Relaxed crystal structures

NbVCo4 (F-43m), relaxed in LDA:
{"group": "F-43m", "cell": {"a": 6.48}, "sites": [["V", "4a", 0, 0, 0], ["Nb", "4c", 0.25, 0.25, 0.25], ["Co", "16e", 0.6256, 0.6256, 0.6256]]}

ScNbCo4 (F-43m), relaxed in LDA:
{"group": "F-43m", "cell": {"a": 6.62}, "sites": [["Sc", "4a", 0, 0, 0], ["Nb", "4c", 0.25, 0.25, 0.25], ["Co", "16e", 0.6257, 0.6257, 0.6257]]}

Nb2FeCo3 (R-3m), relaxed in LDA:
{"group": "R-3m", "cell": {"a": 4.679, "c": 11.381}, "sites": [["Nb", "6c", 0, 0, 0.3744], ["Fe", "3a", 0, 0, 0], ["Co", "9d", 0.5, 0, 0.5]]}

V2CoRu (Fm-3m), relaxed in LDA:
{"group": "Fm-3m", "cell": {"a": 5.785}, "sites": [["V", "8c", 0.25, 0.25, 0.25], ["Co", "4a", 0, 0, 0], ["Ru", "4b", 0.5, 0.5, 0.5]]}

NbV2Co3 (R3m), relaxed in LDA:
{"group": "R3m", "cell": {"a": 4.728, "c": 11.008}, "sites": [["Nb", "3a", 0, 0, 0.375], ["V", "3a", 0, 0, 0.6257], ["V", "3a", 0, 0, -0.0052], ["Co", "9b", 0.4998, 0.5002, 0.4959]]}
